Relaxed structures from a DFT study of the etch step *Ge + *OH + HF(g) → *Ge-F + H2O(g) (HF turning OH into H2O; once the site has reacted with 1 HF) on bare rutile GeO2(110)

They can include metastable forms and reference structures, such as a clean host or a free molecule. Learned potentials proposed many of the starting structures, and made any amorphous part.

A slab (48 Ge and 96 O atoms), relaxed in r2SCAN+rVV10 with the first 72 atoms held:
144
Lattice="10.6193 0 0 3.3333 10.0826 0 0 0 25" pbc="T T F"
O 6.471 0.84 6
O 8.796 2.521 6
O 11.121 4.201 6
O 2.828 5.881 6
O 5.153 7.562 6
O 7.478 9.242 6
Ge 5.308 0 7.066
Ge 7.633 1.681 7.066
Ge 9.959 3.361 7.066
Ge 12.284 5.041 7.066
Ge 3.99 6.722 7.066
Ge 6.316 8.402 7.066
O 8.778 0.096 7.162
O 4.163 1.584 7.163
O 11.103 1.776 7.162
O 6.489 3.264 7.163
O 2.809 3.457 7.162
O 8.814 4.944 7.163
O 5.135 5.137 7.162
O 11.139 6.625 7.163
O 7.46 6.818 7.162
O 2.846 8.305 7.163
O 9.786 8.498 7.162
O 5.171 9.986 7.163
Ge 10.618 0 7.459
Ge 2.324 1.68 7.459
Ge 4.649 3.361 7.459
Ge 6.975 5.041 7.459
Ge 9.3 6.722 7.459
Ge 11.626 8.402 7.459
O 6.47 0.84 8.44
O 8.796 2.52 8.44
O 11.121 4.2 8.44
O 2.827 5.881 8.44
O 5.153 7.561 8.44
O 7.478 9.242 8.44
O 10.617 0 9.256
O 2.323 1.68 9.256
O 4.649 3.361 9.256
O 6.974 5.041 9.256
O 9.299 6.722 9.256
O 11.625 8.402 9.256
Ge 6.47 0.84 10.282
Ge 8.795 2.52 10.282
Ge 11.121 4.2 10.282
Ge 2.827 5.881 10.282
Ge 5.152 7.561 10.282
Ge 7.478 9.242 10.282
O 8.347 0.692 10.391
O 4.593 0.988 10.39
O 10.672 2.372 10.391
O 6.918 2.668 10.39
O 2.378 4.053 10.391
O 9.244 4.349 10.39
O 4.704 5.733 10.391
O 11.569 6.029 10.39
O 7.029 7.413 10.391
O 3.275 7.71 10.39
O 9.355 9.094 10.391
O 5.601 9.39 10.39
Ge 1.161 0.84 10.512
Ge 3.486 2.52 10.512
Ge 5.811 4.201 10.512
Ge 8.137 5.881 10.512
Ge 10.462 7.562 10.512
Ge 12.788 9.242 10.512
O 10.617 -0.001 11.677
O 2.323 1.68 11.677
O 4.649 3.36 11.677
O 6.974 5.041 11.677
O 9.3 6.721 11.677
O 11.625 8.402 11.677
O 6.47 0.84 12.249
O 8.796 2.52 12.249
O 11.121 4.2 12.249
O 2.827 5.881 12.249
O 5.153 7.561 12.249
O 7.478 9.242 12.249
Ge 5.307 -0.001 13.413
Ge 7.633 1.68 13.413
Ge 9.958 3.36 13.413
Ge 12.284 5.041 13.413
Ge 3.99 6.721 13.412
Ge 6.315 8.402 13.412
O 8.74 0.147 13.535
O 4.2 1.532 13.534
O 11.066 1.828 13.535
O 6.525 3.212 13.534
O 2.772 3.508 13.535
O 8.851 4.893 13.534
O 5.097 5.188 13.535
O 11.176 6.573 13.534
O 7.423 6.869 13.535
O 2.882 8.254 13.534
O 9.748 8.549 13.535
O 5.208 9.934 13.534
Ge 10.617 -0.001 13.645
Ge 2.323 1.68 13.645
Ge 4.649 3.36 13.645
Ge 6.974 5.04 13.644
Ge 9.3 6.721 13.645
Ge 11.625 8.401 13.645
O 6.47 0.84 14.67
O 8.795 2.52 14.67
O 11.121 4.201 14.67
O 2.827 5.881 14.67
O 5.152 7.562 14.67
O 7.478 9.242 14.67
O 2.324 1.678 15.485
O 4.65 3.359 15.485
O 6.975 5.039 15.485
O 9.3 6.72 15.485
O 11.626 8.4 15.485
O 3.332 10.081 15.485
Ge 6.471 0.839 16.464
Ge 8.796 2.519 16.464
Ge 11.122 4.2 16.464
Ge 2.828 5.88 16.464
Ge 5.153 7.561 16.464
Ge 7.479 9.241 16.464
O 8.31 0.743 16.759
O 4.632 0.934 16.763
O 10.635 2.424 16.759
O 6.958 2.615 16.763
O 2.341 4.104 16.759
O 9.283 4.295 16.762
O 4.667 5.785 16.76
O 11.608 5.976 16.763
O 6.992 7.465 16.759
O 3.314 7.656 16.763
O 9.318 9.145 16.759
O 5.64 9.336 16.762
Ge 1.162 0.839 16.859
Ge 3.487 2.52 16.859
Ge 5.812 4.2 16.859
Ge 8.137 5.881 16.859
Ge 10.463 7.561 16.859
Ge 12.789 9.241 16.859
O -0.001 -0.001 17.926
O 2.324 1.68 17.926
O 4.648 3.362 17.926
O 6.974 5.042 17.926
O 9.299 6.722 17.926
O 11.625 8.402 17.926

A slab (1 F, 48 Ge, 1 H and 96 O atoms), relaxed in r2SCAN+rVV10 with the first 72 atoms held:
146
Lattice="10.6193 0 0 3.3333 10.0826 0 0 0 25" pbc="T T F"
O 6.471 0.84 6
O 8.796 2.521 6
O 11.121 4.201 6
O 2.828 5.881 6
O 5.153 7.562 6
O 7.478 9.242 6
Ge 5.308 0 7.066
Ge 7.633 1.681 7.066
Ge 9.959 3.361 7.066
Ge 12.284 5.041 7.066
Ge 3.99 6.722 7.066
Ge 6.316 8.402 7.066
O 8.778 0.096 7.162
O 4.163 1.584 7.163
O 11.103 1.776 7.162
O 6.489 3.264 7.163
O 2.809 3.457 7.162
O 8.814 4.944 7.163
O 5.135 5.137 7.162
O 11.139 6.625 7.163
O 7.46 6.818 7.162
O 2.846 8.305 7.163
O 9.786 8.498 7.162
O 5.171 9.986 7.163
Ge 10.618 0 7.459
Ge 2.324 1.68 7.459
Ge 4.649 3.361 7.459
Ge 6.975 5.041 7.459
Ge 9.3 6.722 7.459
Ge 11.626 8.402 7.459
O 6.47 0.84 8.44
O 8.796 2.52 8.44
O 11.121 4.2 8.44
O 2.827 5.881 8.44
O 5.153 7.561 8.44
O 7.478 9.242 8.44
O 10.617 0 9.256
O 2.323 1.68 9.256
O 4.649 3.361 9.256
O 6.974 5.041 9.256
O 9.299 6.722 9.256
O 11.625 8.402 9.256
Ge 6.47 0.84 10.282
Ge 8.795 2.52 10.282
Ge 11.121 4.2 10.282
Ge 2.827 5.881 10.282
Ge 5.152 7.561 10.282
Ge 7.478 9.242 10.282
O 8.347 0.692 10.391
O 4.593 0.988 10.39
O 10.672 2.372 10.391
O 6.918 2.668 10.39
O 2.378 4.053 10.391
O 9.244 4.349 10.39
O 4.704 5.733 10.391
O 11.569 6.029 10.39
O 7.029 7.413 10.391
O 3.275 7.71 10.39
O 9.355 9.094 10.391
O 5.601 9.39 10.39
Ge 1.161 0.84 10.512
Ge 3.486 2.52 10.512
Ge 5.811 4.201 10.512
Ge 8.137 5.881 10.512
Ge 10.462 7.562 10.512
Ge 12.788 9.242 10.512
O 10.617 -0.001 11.677
O 2.323 1.68 11.677
O 4.649 3.36 11.677
O 6.974 5.041 11.677
O 9.3 6.721 11.677
O 11.625 8.402 11.677
O 6.47 0.841 12.246
O 8.793 2.524 12.25
O 11.12 4.201 12.246
O 2.838 5.904 12.254
O 5.147 7.569 12.273
O 7.453 9.239 12.254
Ge 7.627 1.686 13.413
Ge 9.955 3.368 13.413
Ge 1.671 5.049 13.394
Ge 8.631 10.078 13.394
O 8.742 0.155 13.532
O 4.2 1.537 13.531
O 11.058 1.828 13.532
O 6.524 3.213 13.54
O 2.773 3.512 13.511
O 8.851 4.894 13.539
O 5.101 5.183 13.54
O 11.171 6.575 13.531
Ge 4.011 6.735 13.471
O 7.427 6.864 13.54
Ge 6.295 8.386 13.471
O 9.744 8.549 13.511
Ge 10.613 0.005 13.631
Ge 2.324 1.69 13.611
Ge 4.647 3.364 13.644
Ge 9.296 6.724 13.644
O 2.875 8.271 13.564
Ge 11.615 8.404 13.611
O 5.194 9.946 13.564
Ge 6.971 5.045 13.65
O 6.477 0.836 14.667
O 8.796 2.519 14.671
O 11.122 4.193 14.667
O 2.811 5.861 14.654
O 5.157 7.555 14.742
O 7.502 9.25 14.654
O 2.319 1.743 15.448
O 11.567 8.425 15.448
O 10.585 0.043 15.519
O 4.645 3.362 15.49
O 6.977 5.036 15.492
O 9.299 6.725 15.49
Ge 2.809 5.888 16.443
Ge 7.476 9.261 16.443
Ge 6.475 0.844 16.462
Ge 8.79 2.527 16.462
Ge 11.116 4.198 16.462
O 3.233 7.675 16.617
O 5.647 9.419 16.617
Ge 1.229 0.878 16.73
O 4.634 0.953 16.744
O 4.616 5.772 16.733
O 11.59 5.979 16.744
O 7.02 7.509 16.733
Ge 5.138 7.581 16.713
Ge 12.729 9.189 16.729
O 8.337 0.736 16.777
O 10.633 2.395 16.777
O 6.963 2.609 16.774
O 2.326 4.108 16.773
O 9.287 4.288 16.774
O 9.319 9.161 16.773
Ge 3.504 2.545 16.866
Ge 5.788 4.235 16.859
Ge 8.111 5.914 16.859
Ge 10.433 7.552 16.866
O 2.317 1.68 17.899
O 4.66 3.364 17.94
O 6.954 5.069 17.923
O 9.293 6.711 17.94
O 11.626 8.407 17.899
O 3.361 10.041 17.935
F 4.996 7.779 18.463
H 3.822 9.403 18.515

A slab (1 F, 48 Ge, 1 H and 96 O atoms), relaxed in r2SCAN+rVV10 with the first 72 atoms held:
146
Lattice="10.6193 0 0 3.3333 10.0826 0 0 0 27.5" pbc="T T F"
O 6.471 0.84 6
O 8.796 2.521 6
O 11.121 4.201 6
O 2.828 5.881 6
O 5.153 7.562 6
O 7.478 9.242 6
Ge 5.308 0 7.066
Ge 7.633 1.681 7.066
Ge 9.959 3.361 7.066
Ge 12.284 5.041 7.066
Ge 3.99 6.722 7.066
Ge 6.316 8.402 7.066
O 8.778 0.096 7.162
O 4.163 1.584 7.163
O 11.103 1.776 7.162
O 6.489 3.264 7.163
O 2.809 3.457 7.162
O 8.814 4.944 7.163
O 5.135 5.137 7.162
O 11.139 6.625 7.163
O 7.46 6.818 7.162
O 2.846 8.305 7.163
O 9.786 8.498 7.162
O 5.171 9.986 7.163
Ge 10.618 0 7.459
Ge 2.324 1.68 7.459
Ge 4.649 3.361 7.459
Ge 6.975 5.041 7.459
Ge 9.3 6.722 7.459
Ge 11.626 8.402 7.459
O 6.47 0.84 8.44
O 8.796 2.52 8.44
O 11.121 4.2 8.44
O 2.827 5.881 8.44
O 5.153 7.561 8.44
O 7.478 9.242 8.44
O 10.617 0 9.256
O 2.323 1.68 9.256
O 4.649 3.361 9.256
O 6.974 5.041 9.256
O 9.299 6.722 9.256
O 11.625 8.402 9.256
Ge 6.47 0.84 10.282
Ge 8.795 2.52 10.282
Ge 11.121 4.2 10.282
Ge 2.827 5.881 10.282
Ge 5.152 7.561 10.282
Ge 7.478 9.242 10.282
O 8.347 0.692 10.391
O 4.593 0.988 10.39
O 10.672 2.372 10.391
O 6.918 2.668 10.39
O 2.378 4.053 10.391
O 9.244 4.349 10.39
O 4.704 5.733 10.391
O 11.569 6.029 10.39
O 7.029 7.413 10.391
O 3.275 7.71 10.39
O 9.355 9.094 10.391
O 5.601 9.39 10.39
Ge 1.161 0.84 10.512
Ge 3.486 2.52 10.512
Ge 5.811 4.201 10.512
Ge 8.137 5.881 10.512
Ge 10.462 7.562 10.512
Ge 12.788 9.242 10.512
O 10.617 -0.001 11.677
O 2.323 1.68 11.677
O 4.649 3.36 11.677
O 6.974 5.041 11.677
O 9.3 6.721 11.677
O 11.625 8.402 11.677
O 6.47 0.841 12.246
O 8.793 2.524 12.25
O 11.12 4.201 12.246
O 2.838 5.904 12.254
O 5.147 7.569 12.273
O 7.453 9.239 12.254
Ge 7.627 1.686 13.413
Ge 9.955 3.368 13.413
Ge 1.671 5.049 13.394
Ge 8.631 10.078 13.394
O 8.742 0.155 13.533
O 4.2 1.537 13.531
O 11.058 1.828 13.533
O 6.524 3.213 13.539
O 2.773 3.512 13.511
O 8.851 4.894 13.539
O 5.101 5.183 13.54
O 11.171 6.575 13.531
Ge 4.011 6.735 13.471
O 7.427 6.864 13.54
Ge 6.295 8.386 13.471
O 9.744 8.549 13.511
Ge 10.613 0.005 13.631
Ge 2.324 1.69 13.611
Ge 4.647 3.364 13.644
Ge 9.296 6.724 13.644
O 2.875 8.271 13.564
Ge 11.615 8.404 13.611
O 5.194 9.946 13.564
Ge 6.971 5.045 13.65
O 6.477 0.836 14.667
O 8.796 2.519 14.671
O 11.122 4.193 14.667
O 2.811 5.861 14.654
O 5.157 7.556 14.742
O 7.502 9.25 14.654
O 2.319 1.742 15.448
O 11.567 8.425 15.449
O 10.585 0.043 15.519
O 4.645 3.361 15.49
O 6.978 5.035 15.492
O 9.3 6.724 15.49
Ge 2.809 5.888 16.443
Ge 7.477 9.261 16.443
Ge 6.475 0.844 16.462
Ge 8.79 2.527 16.462
Ge 11.116 4.197 16.462
O 3.234 7.675 16.618
O 5.647 9.419 16.617
Ge 1.23 0.878 16.73
O 4.634 0.953 16.744
O 4.616 5.772 16.733
O 11.59 5.979 16.744
O 7.02 7.509 16.733
Ge 5.139 7.58 16.714
Ge 12.73 9.188 16.73
O 8.337 0.736 16.776
O 10.633 2.395 16.776
O 6.963 2.609 16.774
O 2.327 4.107 16.772
O 9.287 4.288 16.774
O 9.319 9.16 16.772
Ge 3.504 2.545 16.867
Ge 5.789 4.235 16.859
Ge 8.111 5.914 16.859
Ge 10.434 7.552 16.866
O 2.317 1.68 17.899
O 4.66 3.364 17.94
O 6.954 5.069 17.923
O 9.293 6.712 17.94
O 11.627 8.407 17.899
O 3.36 10.042 17.935
F 4.997 7.777 18.464
H 3.82 9.406 18.517

A slab (2 F, 48 Ge, 2 H and 96 O atoms), relaxed in r2SCAN+rVV10 with the first 72 atoms held:
148
Lattice="10.6193 0 0 3.3333 10.0826 0 0 0 27.5" pbc="T T F"
O 6.471 0.84 6
O 8.796 2.521 6
O 11.121 4.201 6
O 2.828 5.881 6
O 5.153 7.562 6
O 7.478 9.242 6
Ge 5.308 0 7.066
Ge 7.633 1.681 7.066
Ge 9.959 3.361 7.066
Ge 12.284 5.041 7.066
Ge 3.99 6.722 7.066
Ge 6.316 8.402 7.066
O 8.778 0.096 7.162
O 4.163 1.584 7.163
O 11.103 1.776 7.162
O 6.489 3.264 7.163
O 2.809 3.457 7.162
O 8.814 4.944 7.163
O 5.135 5.137 7.162
O 11.139 6.625 7.163
O 7.46 6.818 7.162
O 2.846 8.305 7.163
O 9.786 8.498 7.162
O 5.171 9.986 7.163
Ge 10.618 0 7.459
Ge 2.324 1.68 7.459
Ge 4.649 3.361 7.459
Ge 6.975 5.041 7.459
Ge 9.3 6.722 7.459
Ge 11.626 8.402 7.459
O 6.47 0.84 8.44
O 8.796 2.52 8.44
O 11.121 4.2 8.44
O 2.827 5.881 8.44
O 5.153 7.561 8.44
O 7.478 9.242 8.44
O 10.617 0 9.256
O 2.323 1.68 9.256
O 4.649 3.361 9.256
O 6.974 5.041 9.256
O 9.299 6.722 9.256
O 11.625 8.402 9.256
Ge 6.47 0.84 10.282
Ge 8.795 2.52 10.282
Ge 11.121 4.2 10.282
Ge 2.827 5.881 10.282
Ge 5.152 7.561 10.282
Ge 7.478 9.242 10.282
O 8.347 0.692 10.391
O 4.593 0.988 10.39
O 10.672 2.372 10.391
O 6.918 2.668 10.39
O 2.378 4.053 10.391
O 9.244 4.349 10.39
O 4.704 5.733 10.391
O 11.569 6.029 10.39
O 7.029 7.413 10.391
O 3.275 7.71 10.39
O 9.355 9.094 10.391
O 5.601 9.39 10.39
Ge 1.161 0.84 10.512
Ge 3.486 2.52 10.512
Ge 5.811 4.201 10.512
Ge 8.137 5.881 10.512
Ge 10.462 7.562 10.512
Ge 12.788 9.242 10.512
O 10.617 -0.001 11.677
O 2.323 1.68 11.677
O 4.649 3.36 11.677
O 6.974 5.041 11.677
O 9.3 6.721 11.677
O 11.625 8.402 11.677
O 6.482 0.839 12.246
O 11.118 4.189 12.246
O 8.798 2.517 12.26
O 2.842 5.901 12.252
O 5.151 7.564 12.274
O 7.455 9.234 12.252
Ge 7.635 1.688 13.433
Ge 9.95 3.361 13.433
Ge 1.671 5.045 13.386
Ge 8.634 10.077 13.386
O 8.747 0.148 13.549
O 4.204 1.536 13.515
O 11.063 1.822 13.549
O 6.525 3.213 13.537
O 2.777 3.51 13.516
O 8.85 4.893 13.537
O 5.103 5.181 13.548
O 11.171 6.571 13.515
Ge 4.014 6.732 13.473
O 7.428 6.861 13.548
Ge 6.298 8.382 13.473
O 9.744 8.545 13.515
Ge 10.617 -0.001 13.625
Ge 2.331 1.687 13.6
Ge 4.651 3.361 13.644
Ge 9.298 6.719 13.644
O 2.878 8.267 13.557
Ge 11.616 8.396 13.6
O 5.197 9.942 13.557
Ge 6.974 5.04 13.654
O 6.461 0.837 14.658
O 8.789 2.53 14.702
O 11.126 4.208 14.658
O 2.811 5.865 14.654
O 5.156 7.556 14.747
O 7.498 9.252 14.654
O 2.358 1.722 15.434
O 11.574 8.381 15.434
O 10.612 0.006 15.525
O 4.659 3.349 15.493
O 6.987 5.023 15.499
O 9.307 6.708 15.493
Ge 6.475 0.832 16.449
Ge 11.127 4.194 16.449
Ge 2.817 5.883 16.443
Ge 7.479 9.252 16.443
Ge 8.803 2.509 16.539
O 3.239 7.676 16.637
O 5.644 9.414 16.636
O 8.333 0.691 16.671
Ge 1.251 0.886 16.687
O 10.677 2.385 16.671
O 4.622 5.767 16.736
O 7.023 7.502 16.736
Ge 5.144 7.573 16.725
Ge 12.715 9.17 16.687
O 4.637 0.941 16.757
O 6.966 2.582 16.796
O 2.338 4.1 16.757
O 9.311 4.276 16.796
O 11.6 5.973 16.757
O 9.322 9.147 16.757
Ge 3.516 2.54 16.866
Ge 5.801 4.219 16.863
Ge 8.123 5.896 16.863
Ge 10.433 7.539 16.866
O 2.312 1.681 17.888
O 4.662 3.362 17.946
O 6.963 5.056 17.928
O 9.294 6.709 17.946
O 11.628 8.412 17.888
O 10.594 0.032 17.97
F 4.995 7.779 18.474
H 3.767 9.478 18.554
H 9.652 1.335 18.686
F 9.09 2.112 18.717

A slab (2 F, 48 Ge and 95 O atoms), relaxed in r2SCAN+rVV10 with the first 72 atoms held:
145
Lattice="10.6193 0 0 3.3333 10.0826 0 0 0 27.5" pbc="T T F"
O 6.471 0.84 6
O 8.796 2.521 6
O 11.122 4.201 6
O 2.828 5.882 6
O 5.153 7.562 6
O 7.478 9.242 6
Ge 5.308 0 7.066
Ge 7.634 1.68 7.066
Ge 9.959 3.361 7.066
Ge 12.284 5.041 7.066
Ge 3.99 6.722 7.066
Ge 6.316 8.402 7.066
O 8.778 0.096 7.162
O 4.163 1.584 7.163
O 11.103 1.776 7.162
O 6.489 3.264 7.163
O 2.81 3.457 7.162
O 8.814 4.944 7.163
O 5.135 5.137 7.162
O 11.14 6.625 7.163
O 7.46 6.818 7.162
O 2.846 8.305 7.163
O 9.786 8.498 7.162
O 5.171 9.986 7.163
Ge 10.618 0 7.459
Ge 2.324 1.68 7.459
Ge 4.649 3.361 7.459
Ge 6.975 5.041 7.459
Ge 9.3 6.722 7.459
Ge 11.626 8.402 7.459
O 6.47 0.84 8.44
O 8.796 2.52 8.44
O 11.121 4.2 8.44
O 2.827 5.881 8.44
O 5.153 7.561 8.44
O 7.478 9.242 8.44
O 10.617 0 9.256
O 2.323 1.68 9.256
O 4.649 3.361 9.256
O 6.974 5.041 9.256
O 9.299 6.722 9.256
O 11.625 8.402 9.256
Ge 6.47 0.84 10.282
Ge 8.795 2.52 10.282
Ge 11.121 4.2 10.282
Ge 2.827 5.881 10.282
Ge 5.152 7.561 10.282
Ge 7.478 9.242 10.282
O 8.347 0.692 10.391
O 4.593 0.988 10.39
O 10.672 2.372 10.391
O 6.918 2.668 10.39
O 2.378 4.052 10.391
O 9.244 4.349 10.39
O 4.704 5.733 10.391
O 11.569 6.029 10.39
O 7.029 7.413 10.391
O 3.276 7.71 10.39
O 9.355 9.094 10.391
O 5.601 9.39 10.39
Ge 1.16 0.84 10.512
Ge 3.486 2.52 10.512
Ge 5.811 4.201 10.512
Ge 8.137 5.881 10.512
Ge 10.462 7.562 10.512
Ge 12.788 9.242 10.512
O 10.617 -0.001 11.677
O 2.323 1.68 11.677
O 4.649 3.36 11.677
O 6.974 5.041 11.677
O 9.3 6.721 11.677
O 11.625 8.402 11.677
O 6.474 0.835 12.247
O 11.124 4.195 12.247
O 8.796 2.519 12.25
O 2.842 5.902 12.256
O 5.15 7.565 12.273
O 7.453 9.235 12.256
Ge 7.628 1.684 13.415
Ge 9.956 3.367 13.415
Ge 1.674 5.048 13.396
Ge 8.63 10.075 13.396
O 8.746 0.152 13.543
O 4.202 1.536 13.522
O 11.059 1.824 13.542
O 6.526 3.209 13.534
O 2.775 3.511 13.517
O 8.853 4.891 13.534
O 5.103 5.179 13.547
O 11.172 6.572 13.522
Ge 4.017 6.734 13.479
O 7.43 6.861 13.547
Ge 6.294 8.38 13.479
O 9.745 8.547 13.518
Ge 10.617 0 13.624
Ge 2.328 1.687 13.603
Ge 4.65 3.361 13.646
Ge 9.299 6.72 13.646
O 2.877 8.27 13.56
Ge 11.616 8.399 13.603
O 5.194 9.945 13.56
Ge 6.973 5.042 13.651
O 6.476 0.835 14.669
O 8.796 2.52 14.672
O 11.123 4.194 14.669
O 2.805 5.871 14.658
O 5.153 7.561 14.746
O 7.494 9.26 14.659
O 2.335 1.727 15.439
O 11.576 8.406 15.439
O 10.602 0.02 15.531
O 4.655 3.342 15.491
O 6.99 5.019 15.49
O 9.314 6.709 15.491
Ge 2.814 5.888 16.449
Ge 7.475 9.257 16.449
Ge 6.477 0.837 16.465
Ge 8.796 2.519 16.464
Ge 11.122 4.193 16.464
Ge 1.249 0.879 16.702
O 4.617 5.756 16.697
O 7.035 7.503 16.697
O 3.246 7.678 16.662
Ge 12.723 9.171 16.702
O 5.64 9.408 16.662
O 8.349 0.724 16.766
O 4.636 0.945 16.758
O 10.641 2.381 16.765
O 6.971 2.596 16.786
O 2.332 4.101 16.764
O 9.296 4.277 16.785
O 11.597 5.975 16.758
Ge 5.149 7.567 16.761
O 9.324 9.153 16.764
Ge 3.511 2.542 16.873
Ge 5.791 4.231 16.857
Ge 8.115 5.911 16.857
Ge 10.435 7.545 16.873
O 2.306 1.681 17.892
O 4.664 3.362 17.943
O 6.956 5.066 17.918
O 9.294 6.707 17.943
O 11.63 8.418 17.892
F 3.352 10.054 17.899
F 5.107 7.625 18.491

A slab (2 F, 48 Ge and 95 O atoms), relaxed in r2SCAN+rVV10 with the first 72 atoms held:
145
Lattice="10.6193 0 0 3.3333 10.0826 0 0 0 27.5" pbc="T T F"
O 6.471 0.84 6
O 8.796 2.521 6
O 11.121 4.201 6
O 2.828 5.881 6
O 5.153 7.562 6
O 7.478 9.242 6
Ge 5.308 0 7.066
Ge 7.633 1.681 7.066
Ge 9.959 3.361 7.066
Ge 12.284 5.041 7.066
Ge 3.99 6.722 7.066
Ge 6.316 8.402 7.066
O 8.778 0.096 7.162
O 4.163 1.584 7.163
O 11.103 1.776 7.162
O 6.489 3.264 7.163
O 2.809 3.457 7.162
O 8.814 4.944 7.163
O 5.135 5.137 7.162
O 11.139 6.625 7.163
O 7.46 6.818 7.162
O 2.846 8.305 7.163
O 9.786 8.498 7.162
O 5.171 9.986 7.163
Ge 10.618 0 7.459
Ge 2.324 1.68 7.459
Ge 4.649 3.361 7.459
Ge 6.975 5.041 7.459
Ge 9.3 6.722 7.459
Ge 11.626 8.402 7.459
O 6.47 0.84 8.44
O 8.796 2.52 8.44
O 11.121 4.2 8.44
O 2.827 5.881 8.44
O 5.153 7.561 8.44
O 7.478 9.242 8.44
O 10.617 0 9.256
O 2.323 1.68 9.256
O 4.649 3.361 9.256
O 6.974 5.041 9.256
O 9.299 6.722 9.256
O 11.625 8.402 9.256
Ge 6.47 0.84 10.282
Ge 8.795 2.52 10.282
Ge 11.121 4.2 10.282
Ge 2.827 5.881 10.282
Ge 5.152 7.561 10.282
Ge 7.478 9.242 10.282
O 8.347 0.692 10.391
O 4.593 0.988 10.39
O 10.672 2.372 10.391
O 6.918 2.668 10.39
O 2.378 4.053 10.391
O 9.244 4.349 10.39
O 4.704 5.733 10.391
O 11.569 6.029 10.39
O 7.029 7.413 10.391
O 3.275 7.71 10.39
O 9.355 9.094 10.391
O 5.601 9.39 10.39
Ge 1.161 0.84 10.512
Ge 3.486 2.52 10.512
Ge 5.811 4.201 10.512
Ge 8.137 5.881 10.512
Ge 10.462 7.562 10.512
Ge 12.788 9.242 10.512
O 10.617 -0.001 11.677
O 2.323 1.68 11.677
O 4.649 3.36 11.677
O 6.974 5.041 11.677
O 9.3 6.721 11.677
O 11.625 8.402 11.677
O 6.504 0.84 12.254
O 8.804 2.509 12.278
O 11.11 4.168 12.254
O 2.837 5.914 12.254
O 5.144 7.573 12.278
O 7.443 9.243 12.254
Ge 5.307 0 13.381
Ge 12.284 5.041 13.381
O 4.209 1.54 13.496
Ge 7.646 1.708 13.487
O 6.52 3.219 13.543
Ge 9.927 3.356 13.487
O 2.782 3.514 13.496
O 8.846 4.9 13.543
O 5.101 5.182 13.543
O 11.166 6.568 13.496
Ge 4.02 6.726 13.487
O 7.428 6.863 13.543
Ge 6.301 8.374 13.487
O 9.739 8.542 13.496
Ge 10.617 0 13.579
O 8.766 0.14 13.59
Ge 2.342 1.694 13.568
O 11.065 1.801 13.59
Ge 4.653 3.363 13.648
Ge 9.295 6.719 13.648
O 2.883 8.281 13.59
Ge 11.606 8.388 13.568
O 5.182 9.942 13.59
Ge 6.974 5.041 13.66
O 6.457 0.817 14.656
O 11.146 4.206 14.656
O 2.801 5.876 14.656
O 7.491 9.264 14.656
O 8.797 2.517 14.753
O 5.151 7.564 14.753
O 2.416 1.747 15.39
O 11.532 8.334 15.39
O 4.648 3.36 15.494
O 6.974 5.041 15.493
O 9.3 6.721 15.494
O 10.617 0 15.748
Ge 6.471 0.832 16.454
Ge 11.128 4.197 16.454
Ge 2.82 5.884 16.454
Ge 7.477 9.249 16.454
Ge 1.345 0.973 16.586
Ge 12.603 9.108 16.586
O 8.312 0.647 16.673
O 10.725 2.391 16.672
O 6.927 2.577 16.713
O 9.328 4.313 16.713
O 4.62 5.769 16.713
O 7.021 7.504 16.713
O 3.223 7.691 16.672
O 5.636 9.435 16.673
O 4.635 0.943 16.759
Ge 8.804 2.508 16.761
O 2.349 4.106 16.758
O 11.599 5.975 16.759
Ge 5.144 7.573 16.761
O 9.313 9.138 16.758
Ge 3.557 2.572 16.89
Ge 5.822 4.208 16.857
Ge 8.126 5.873 16.857
Ge 10.391 7.51 16.89
O 2.33 1.686 17.875
O 6.974 5.041 17.921
O 11.618 8.397 17.876
O 4.682 3.384 17.966
O 9.266 6.697 17.966
F 8.89 2.389 18.489
F 5.058 7.692 18.489
